Relaxed structures: Fd-3m YPt2(100) on I-42d MgSiAs2(101)

5 cells of YPt2(100) on 4 of MgSiAs2(101), with [031] along [010]; the film is strained by +1.0% and −2.2% in the plane and +0.9% along its normal. The learned potential PET-MAD placed the film on the substrate, for up to three pairs of terminations. DFT then relaxed up to 6 Å on each side of the interface, with the rest of the substrate held and the rest of the film rigid, and the same atoms of each slab alone.

The interface (As80Mg40Pt70Si40Y35), relaxed in r2SCAN+rVV10:
265
Lattice="11.8016 0 0 0 12.1927 0 0 0 51.84" pbc="T T F"
As 1.973 11.892 6.523
As 7.874 11.892 6.523
Mg 0.703 9.879 7.363
Mg 6.604 9.879 7.363
Mg 0.472 1.369 7.798
Mg 6.373 1.369 7.798
As 1.628 3.747 8.105
As 7.529 3.747 8.105
As 4.248 9.484 8.296
As 10.149 9.484 8.296
Si 2.984 11.473 8.564
Si 8.884 11.473 8.564
Si 0.31 5.349 9.133
Si 6.211 5.349 9.133
As 1.258 7.453 9.059
As 7.159 7.453 9.059
As 4.251 1.155 9.324
As 10.152 1.155 9.324
Si 3 3.054 9.918
Si 8.901 3.054 9.918
Si 5.794 9.175 10.042
Si 11.695 9.175 10.042
As 4.375 4.934 10.433
As 10.276 4.934 10.433
As 1.496 10.916 10.4
As 7.397 10.916 10.4
Mg 2.864 6.967 11.137
Mg 8.765 6.967 11.137
Mg 0.037 0.71 11.283
Mg 5.937 0.71 11.283
As 1.713 2.647 11.875
As 7.613 2.647 11.875
As 4.6 8.711 11.972
As 10.501 8.711 11.972
Mg 0 4.532 12.547
Mg 5.901 4.532 12.547
Mg 2.95 10.628 12.547
Mg 8.851 10.628 12.547
As 4.426 0.419 13.379
As 10.326 0.419 13.379
As 1.475 6.516 13.379
As 7.376 6.516 13.379
Si 2.95 2.197 13.839
Si 8.851 2.197 13.839
Si 0 8.294 13.839
Si 5.901 8.294 13.839
As 4.213 4.079 14.484
As 10.114 4.079 14.484
As 1.262 10.175 14.484
As 7.163 10.175 14.484
Si 2.95 5.96 15.129
Si 8.851 5.96 15.129
Si 0 12.056 15.129
Si 5.901 12.056 15.129
As 1.475 1.641 15.589
As 7.376 1.641 15.589
As 4.426 7.738 15.589
As 10.326 7.738 15.589
Mg 0 3.625 16.42
Mg 5.901 3.625 16.42
Mg 2.95 9.722 16.42
Mg 8.851 9.722 16.42
As 1.688 5.507 17.066
As 7.589 5.507 17.066
As 4.638 11.603 17.066
As 10.539 11.603 17.066
Mg 2.95 1.291 17.711
Mg 8.851 1.291 17.711
Mg 0 7.388 17.711
Mg 5.901 7.388 17.711
As 4.426 3.275 18.543
As 10.326 3.275 18.543
As 1.475 9.372 18.543
As 7.376 9.372 18.543
Si 2.95 5.053 19.002
Si 8.851 5.053 19.002
Si 0 11.15 19.002
Si 5.901 11.15 19.002
As 1.262 0.838 19.648
As 7.163 0.838 19.648
As 4.213 6.934 19.648
As 10.114 6.934 19.648
Si 0 2.719 20.293
Si 5.901 2.719 20.293
Si 2.95 8.815 20.293
Si 8.851 8.815 20.293
As 1.475 4.497 20.752
As 7.376 4.497 20.752
As 4.426 10.594 20.752
As 10.326 10.594 20.752
Mg 2.95 0.385 21.584
Mg 8.851 0.385 21.584
Mg 0 6.481 21.584
Mg 5.901 6.481 21.584
As 4.638 2.266 22.23
As 10.539 2.266 22.23
As 1.688 8.362 22.23
As 7.589 8.362 22.23
Mg 2.95 4.147 22.875
Mg 8.851 4.147 22.875
Mg 0 10.243 22.875
Mg 5.901 10.243 22.875
As 1.475 0.035 23.707
As 7.376 0.035 23.707
As 4.426 6.131 23.707
As 10.326 6.131 23.707
Si 0 1.813 24.166
Si 5.901 1.813 24.166
Si 2.95 7.909 24.166
Si 8.851 7.909 24.166
As 1.262 3.694 24.811
As 7.163 3.694 24.811
As 4.213 9.79 24.811
As 10.114 9.79 24.811
Si 0 5.575 25.457
Si 5.901 5.575 25.457
Si 2.95 11.671 25.457
Si 8.851 11.671 25.457
As 4.426 1.257 25.916
As 10.326 1.257 25.916
As 1.475 7.353 25.916
As 7.376 7.353 25.916
Mg 2.95 3.241 26.748
Mg 8.851 3.241 26.748
Mg 0 9.337 26.748
Mg 5.901 9.337 26.748
As 1.64 11.314 27.34
As 4.654 5.103 27.369
As 10.512 5.133 27.368
As 7.552 11.277 27.366
Mg 2.94 6.911 28.002
Mg 8.745 6.901 28.08
Mg 11.679 0.881 28.233
Mg 5.835 0.978 28.157
As 4.221 9.093 28.624
As 1.496 2.81 28.929
As 10.212 8.887 28.896
As 7.45 2.861 29.01
Si 11.769 4.533 29.244
Si 8.874 10.853 29.247
Si 5.85 4.528 29.297
Si 2.886 10.948 29.288
As 1.302 6.39 29.95
As 6.999 6.486 30.049
As 4.058 0.654 30.115
Si 5.8 8.529 30.226
As 9.983 0.473 30.263
Si 0.249 8.505 30.351
As 1.048 10.684 30.665
As 7.332 10.196 30.891
As 10.414 3.834 31.041
As 4.329 4.141 31.01
Si 8.497 2.346 31.137
Si 2.535 2.425 31.078
Mg 8.894 5.706 31.741
Mg 3.163 6.271 31.83
Mg 9.468 9.039 31.802
Mg 5.285 11.399 31.904
As 4.243 8.738 31.988
As 11.732 7.85 32.619
Y 4.944 2.337 33.042
Y 0.333 4.886 32.992
Y 6.684 7.478 33.047
Y 9.515 12.184 33.063
Y 1.997 9.97 33.219
Pt 7.811 2.323 33.413
Pt 2.019 2.459 33.389
Pt 9.532 7.318 33.751
Pt 6.328 0.023 34.147
Pt 0.695 0.281 34.102
Pt 3.921 7.363 34.127
Pt 10.857 9.799 34.053
Pt 5.224 9.875 34.082
Pt 8.41 4.809 34.16
Pt 2.913 4.999 34.158
Y 10.448 2.578 34.987
Y 3.475 0.106 35.125
Y 5.762 4.969 35.115
Y 1.128 7.35 35.148
Y 8.128 9.772 35.065
Pt 10.599 5.556 35.687
Pt 8.226 0.805 35.838
Pt 5.978 2.136 35.814
Pt 3.405 2.93 35.804
Pt 1.01 4.015 35.769
Pt 5.816 7.958 35.926
Pt 1.018 10.342 35.913
Pt 10.532 11.709 35.882
Pt 8.259 6.822 36.014
Pt 3.474 9.258 36.029
Y 1.015 1.278 36.893
Y 10.513 8.603 36.938
Y 8.159 3.752 36.959
Y 3.455 6.172 36.977
Y 5.811 11.039 36.95
Pt 4.129 1.268 37.803
Pt 9.93 1.29 37.845
Pt 5.117 3.763 37.812
Pt 11.056 3.775 37.805
Pt 0.527 6.131 37.752
Pt 2.774 11.099 37.843
Pt 8.726 11.061 37.783
Pt 6.402 6.165 37.851
Pt 1.67 8.63 37.887
Pt 7.516 8.608 37.89
Y 6.969 1.298 38.782
Y 2.248 3.736 38.782
Y 9.329 6.175 38.782
Y 4.608 8.613 38.782
Y 11.689 11.052 38.782
Pt 2.252 0.688 39.758
Pt 11.693 1.909 39.753
Pt 9.333 3.127 39.758
Pt 6.972 4.347 39.753
Pt 4.613 5.565 39.758
Pt 2.251 6.786 39.753
Pt 11.694 8.004 39.758
Pt 9.332 9.224 39.753
Pt 6.973 10.442 39.758
Pt 4.612 11.663 39.753
Y 9.331 0.082 40.712
Y 4.61 2.521 40.712
Y 11.691 4.959 40.712
Y 6.97 7.398 40.712
Y 2.25 9.836 40.712
Pt 0.47 0.091 41.646
Pt 6.386 0.073 41.646
Pt 1.666 2.511 41.646
Pt 7.551 2.53 41.646
Pt 8.747 4.95 41.646
Pt 2.83 4.968 41.646
Pt 4.026 7.388 41.646
Pt 9.911 7.407 41.646
Pt 5.191 9.846 41.646
Pt 11.107 9.827 41.646
Y 3.426 0.081 42.677
Y 10.507 2.519 42.677
Y 5.786 4.958 42.677
Y 1.065 7.396 42.677
Y 8.146 9.835 42.677
Pt 8.164 0.711 43.511
Pt 5.765 1.893 43.501
Pt 3.443 3.15 43.511
Pt 1.044 4.332 43.501
Pt 10.524 5.589 43.511
Pt 8.126 6.77 43.501
Pt 5.803 8.027 43.511
Pt 3.405 9.209 43.501
Pt 1.083 10.466 43.511
Pt 10.486 11.647 43.501
Y 1.061 1.296 44.805
Y 8.142 3.734 44.805
Y 3.422 6.173 44.805
Y 10.503 8.611 44.805
Y 5.782 11.05 44.805
Pt 3.95 1.237 45.323
Pt 9.978 1.336 45.339
Pt 11.031 3.675 45.323
Pt 5.257 3.775 45.339
Pt 6.31 6.114 45.323
Pt 0.536 6.213 45.339
Pt 1.59 8.552 45.323
Pt 7.617 8.652 45.339
Pt 8.671 10.991 45.323
Pt 2.897 11.09 45.339
